Relaxed structures: In0.5625Al0.3125Ga0.125P/Ge on Ge(110)

Each layer is strained to the substrate's lattice, and an alloy is one quasirandom cell.

Bulk In0.5625Al0.3125Ga0.125P, strained in its (110) plane (5 Al, 2 Ga, 9 In and 16 P atoms), relaxed in r2SCAN+rVV10:
32
Lattice="7.9903 0 0 0 11.3 0 0 0 8.0915" pbc="T T T"
P 2.106 4.206 0.91
P 5.883 4.231 0.903
P 2 9.763 0.904
In 0.025 0.034 0.95
In 3.973 0.035 0.957
In 0.015 5.631 0.955
Al 3.979 5.619 0.96
P 5.995 9.854 1.01
P 0.006 1.435 3.03
P 3.988 6.819 3.033
P 3.981 1.322 3.141
In 2.031 2.889 3.07
In 5.953 2.89 3.074
P 0 6.936 3.142
In 2.034 8.429 3.072
In 5.951 8.42 3.077
In 0.024 0.036 5.111
Ga 3.978 0.032 5.107
Al 0.015 5.635 5.106
Al 3.979 5.627 5.105
P 5.887 9.971 5.074
P 1.998 4.322 5.158
P 5.992 4.347 5.174
P 2.11 9.882 5.172
P 3.997 1.519 6.967
Ga 2.034 2.884 7.043
Al 5.964 2.889 7.046
P 0.099 7.084 6.961
Al 2.035 8.433 7.049
In 5.955 8.428 7.049
P 0.005 1.634 7.076
P 3.894 6.964 7.079

A superlattice of the two layers (10 Al, 4 Ga, 64 Ge, 18 In and 32 P atoms), relaxed in r2SCAN:
128
Lattice="7.9903 0 0 0 11.3 0 0 0 32.1637" pbc="T T T"
P 2.086 4.164 0.945
P 5.899 4.151 0.966
Al 3.996 5.548 1.028
In 7.985 5.612 1.002
P 1.997 9.687 0.992
P 5.989 9.689 0.961
In 3.993 11.234 1.007
In 7.989 11.225 0.955
P 0.004 1.291 3.064
In 2.029 2.75 3.072
In 5.957 2.744 3.111
P 3.991 6.675 3.12
In 2.036 8.278 3.118
In 5.952 8.27 3.068
P 3.984 1.186 3.206
P 0 6.804 3.238
P 5.889 9.837 5.063
In 0.028 11.198 5.148
P 1.999 4.168 5.182
P 5.996 4.201 5.214
Al 0.019 5.486 5.178
Al 3.981 5.475 5.17
P 2.115 9.748 5.206
Ga 3.982 11.201 5.167
P 4.004 1.377 7.028
P 0.103 6.944 7.021
In 5.96 8.293 7.046
P 0.007 1.487 7.12
Ga 2.035 2.737 7.069
Al 5.971 2.745 7.081
P 3.897 6.831 7.12
Al 2.037 8.295 7.077
P 2.109 4.07 9.021
P 5.887 4.097 9.016
P 2.004 9.629 9.016
In 0.018 5.494 9.106
Al 3.983 5.478 9.081
P 5.998 9.711 9.108
In 0.027 11.194 9.091
In 3.98 11.196 9.109
P 3.99 6.671 11.148
P 0.01 1.304 11.17
In 2.033 2.76 11.179
In 5.955 2.753 11.175
In 2.038 8.283 11.164
In 5.95 8.274 11.172
P 3.98 1.192 11.291
P 0.002 6.797 11.296
Al 3.981 5.481 13.215
P 2.105 9.744 13.244
P 5.889 9.828 13.156
In 0.02 11.188 13.244
P 1.998 4.173 13.276
P 5.994 4.196 13.277
Al 0.016 5.488 13.258
Ga 3.982 11.188 13.252
P 3.99 1.381 15.133
P 0.09 6.949 15.133
P 3.91 6.917 15.127
Al 2.019 8.355 15.149
P 0.007 1.465 15.243
Ga 2.02 2.782 15.199
Al 5.976 2.759 15.159
In 5.979 8.391 15.213
Ge 3.97 0.109 17.141
Ge 2.008 4.268 17.141
Ge 5.985 4.292 17.093
Ge 0.015 5.695 17.139
Ge 1.997 9.942 17.068
Ge 0.029 0.115 17.18
Ge 3.983 5.701 17.154
Ge 5.996 10.042 17.194
Ge 3.991 1.562 19.125
Ge 5.994 2.976 19.148
Ge 0.005 7.203 19.096
Ge 3.99 7.215 19.103
Ge 1.995 8.637 19.135
Ge 0.005 1.56 19.156
Ge 1.998 2.968 19.191
Ge 5.996 8.628 19.172
Ge 3.998 0.132 21.117
Ge 7.986 0.133 21.141
Ge 5.991 4.379 21.148
Ge 3.998 5.8 21.116
Ge 7.986 5.798 21.111
Ge 1.998 4.392 21.165
Ge 1.996 10.022 21.151
Ge 5.993 10.015 21.179
Ge 3.993 1.553 23.115
Ge 7.989 1.558 23.129
Ge 5.989 2.971 23.149
Ge 3.994 7.2 23.132
Ge 7.987 7.203 23.119
Ge 1.998 2.971 23.154
Ge 1.997 8.614 23.151
Ge 5.99 8.613 23.172
Ge 3.992 0.143 25.116
Ge 7.988 0.143 25.122
Ge 3.992 5.793 25.14
Ge 7.989 5.792 25.118
Ge 1.995 4.378 25.156
Ge 5.99 4.379 25.154
Ge 1.995 10.029 25.151
Ge 5.99 10.032 25.16
Ge 7.988 1.545 27.118
Ge 3.991 1.555 27.109
Ge 3.992 7.213 27.139
Ge 7.987 7.207 27.112
Ge 1.992 2.962 27.153
Ge 5.992 2.962 27.154
Ge 1.992 8.623 27.162
Ge 5.992 8.623 27.162
Ge 3.991 0.152 29.104
Ge 7.988 0.153 29.123
Ge 2 4.398 29.139
Ge 5.983 4.398 29.144
Ge 3.991 5.808 29.139
Ge 7.987 5.796 29.102
Ge 2.001 10.037 29.174
Ge 5.983 10.04 29.164
Ge 3.992 1.519 31.114
Ge 7.988 1.555 31.113
Ge 2.012 2.935 31.104
Ge 5.972 2.935 31.113
Ge 7.985 7.175 31.101
Ge 2.021 8.524 31.121
Ge 5.963 8.527 31.1
Ge 3.995 7.082 31.223
